Relaxed structures: R-3m BaGeF6(10-10) on I222 Ag2BaSnS4(001)

1 cell of BaGeF6(10-10) on 1 of Ag2BaSnS4(001), with [0001] along [100]; the film is strained by −1.7% and −3.0% in the plane and +1.9% along its normal. The learned potential PET-MAD placed the film on the substrate, for up to three pairs of terminations. DFT then relaxed up to 6 Å on each side of the interface, with the rest of the substrate held and the rest of the film rigid, and the same atoms of each slab alone.

The interface (12 Ag, 15 Ba, 54 F, 9 Ge, 24 S and 6 Sn atoms), relaxed in r2SCAN+rVV10:
120
Lattice="6.8451 0 0 0 7.1502 0 0 0 57.6" pbc="T T F"
S 4.918 1.414 6.795
S 1.908 5.763 6.794
Ag 6.836 0.015 6.864
Sn 3.416 0.009 8.041
Ba 0.001 3.582 8.304
S 2.076 1.412 9.51
S 4.763 5.752 9.498
Ag 6.844 0.006 9.82
Ag 3.42 3.58 10.631
S 5.463 2.164 10.857
S 1.377 4.994 10.859
Ba 3.423 0 12.215
Sn 0 3.575 12.215
S 1.39 2.184 13.593
S 5.455 4.966 13.593
Ag 3.423 3.575 13.738
Ag 0 0 14.736
S 4.813 1.391 14.88
S 2.032 5.759 14.88
Sn 3.423 0 16.259
Ba 0 3.575 16.259
S 2.032 1.391 17.638
S 4.813 5.759 17.638
Ag 0 0 17.783
Ag 3.423 3.575 18.781
S 5.455 2.184 18.925
S 1.39 4.966 18.925
Ba 3.423 0 20.304
Sn 0 3.575 20.304
S 1.39 2.184 21.683
S 5.455 4.966 21.683
Ag 3.423 3.575 21.827
Ag 0 0 22.825
S 4.813 1.391 22.97
S 2.032 5.759 22.97
Sn 3.423 0 24.349
Ba 0 3.575 24.349
S 2.04 1.378 25.734
S 4.803 5.724 25.701
Ag 6.837 7.145 25.891
Ag 3.317 3.57 26.734
S 5.409 2.196 26.959
S 1.328 5.027 27.149
Sn 6.763 3.537 28.43
Ba 3.62 7.073 28.395
S 1.448 2.029 29.481
Ag 3.377 3.474 29.699
S 5.388 4.761 29.948
F 5.088 0.895 30.721
F 2.993 6.736 31.168
F 3.041 1.987 31.937
Ba 0.684 0.619 32.226
Ge 4.094 0.596 32.203
F 5.171 6.377 32.639
F 2.889 4.429 32.892
F 5.229 1.683 33.106
F 0.72 3.033 33.365
F 3.089 0.234 33.649
F 0.7 5.491 33.634
Ge 1.786 4.189 34.256
Ba 5.182 4.168 34.282
F 2.809 2.826 34.86
F 0.593 0.659 35.009
F 2.818 5.304 35.219
F 0.683 4.049 35.673
F 5.334 6.514 35.692
F 5.291 1.867 35.754
Ba 2.95 0.592 36.438
Ge 6.37 0.617 36.456
F 5.164 4.168 37.138
F 0.598 1.839 37.185
F 0.603 6.538 37.211
F 3.019 5.4 37.831
F 5.302 0.617 37.901
F 3.02 2.945 37.854
Ba 0.669 4.181 38.589
Ge 4.092 4.18 38.589
F 2.883 0.592 39.277
F 5.166 2.962 39.35
F 5.161 5.414 39.325
F 0.737 1.825 39.97
F 3.021 4.192 40.04
F 0.738 6.52 39.993
Ge 1.81 0.605 40.728
Ba 5.232 0.606 40.728
F 0.601 4.168 41.416
F 2.88 1.839 41.464
F 2.885 6.538 41.489
F 5.302 2.945 42.132
F 5.301 5.4 42.109
F 0.739 0.617 42.179
Ba 2.951 4.181 42.867
Ge 6.373 4.18 42.867
F 5.164 0.592 43.555
F 0.603 2.962 43.628
F 0.598 5.414 43.603
F 3.019 1.825 44.248
F 5.302 4.192 44.319
F 3.02 6.52 44.271
Ba 0.662 0.605 45.042
Ge 4.093 0.606 44.996
F 5.151 1.859 45.726
F 2.949 4.143 45.789
F 5.146 6.519 45.763
F 3.024 0.627 46.447
F 0.818 2.9 46.446
F 0.815 5.41 46.369
Ge 1.836 4.18 47.202
Ba 5.296 4.18 47.164
F 0.559 0.548 47.911
F 2.909 5.431 47.942
F 2.91 2.97 48.011
F 5.327 1.846 48.622
F 0.725 4.224 48.569
F 5.327 6.453 48.699
Ba 2.929 0.608 49.228
Ge 6.395 0.597 49.436
F 0.634 1.856 50.074
F 0.648 6.546 50.16
F 5.222 0.636 50.782

The strained slab of R-3m BaGeF6(10-10) alone (9 Ba, 54 F and 9 Ge atoms), relaxed in r2SCAN+rVV10:
72
Lattice="6.8451 0 0 0 7.1502 0 0 0 33.6" pbc="T T F"
F 5.279 0.555 6.775
F 3.015 1.813 7.386
F 3.017 6.502 7.507
Ge 4.11 0.618 8.121
Ba 0.727 0.607 8.319
F 5.182 1.918 8.843
F 2.94 4.121 8.973
F 5.174 6.526 8.952
F 0.753 5.389 9.512
F 3.101 0.689 9.646
F 0.752 2.921 9.604
Ge 1.823 4.183 10.335
Ba 5.207 4.185 10.384
F 0.629 0.575 11.072
F 2.838 5.472 11.079
F 2.841 2.963 11.184
F 0.713 4.232 11.749
F 5.359 1.843 11.765
F 5.351 6.496 11.807
Ba 2.992 0.61 12.494
Ge 6.41 0.602 12.528
F 5.203 4.168 13.207
F 0.636 1.84 13.255
F 0.642 6.538 13.28
F 3.059 2.946 13.923
F 3.058 5.401 13.9
F 5.341 0.617 13.971
Ba 0.708 4.181 14.659
Ge 4.13 4.18 14.658
F 2.921 0.593 15.346
F 5.205 2.963 15.419
F 5.2 5.415 15.394
F 0.776 1.825 16.039
F 3.059 4.192 16.11
F 0.777 6.521 16.062
Ge 1.849 0.605 16.797
Ba 5.271 0.606 16.798
F 2.918 1.84 17.533
F 0.639 4.168 17.485
F 2.923 6.538 17.558
F 0.777 0.617 18.249
F 5.34 2.946 18.201
F 5.339 5.401 18.178
Ba 2.989 4.181 18.937
Ge 6.412 4.18 18.936
F 5.203 0.593 19.624
F 0.642 2.963 19.697
F 0.636 5.415 19.672
F 3.058 1.825 20.318
F 3.059 6.521 20.34
F 5.341 4.192 20.388
Ba 0.701 0.605 21.111
Ge 4.131 0.607 21.066
F 5.189 1.86 21.795
F 5.185 6.52 21.832
F 2.987 4.143 21.859
F 0.854 5.41 22.439
F 3.063 0.627 22.517
F 0.857 2.9 22.516
Ba 5.335 4.18 23.234
Ge 1.874 4.18 23.271
F 0.597 0.548 23.98
F 2.948 5.431 24.011
F 2.949 2.971 24.081
F 0.763 4.224 24.639
F 5.366 1.847 24.692
F 5.366 6.453 24.768
Ba 2.968 0.608 25.297
Ge 6.434 0.598 25.506
F 0.673 1.857 26.143
F 0.686 6.546 26.229
F 5.261 0.636 26.852
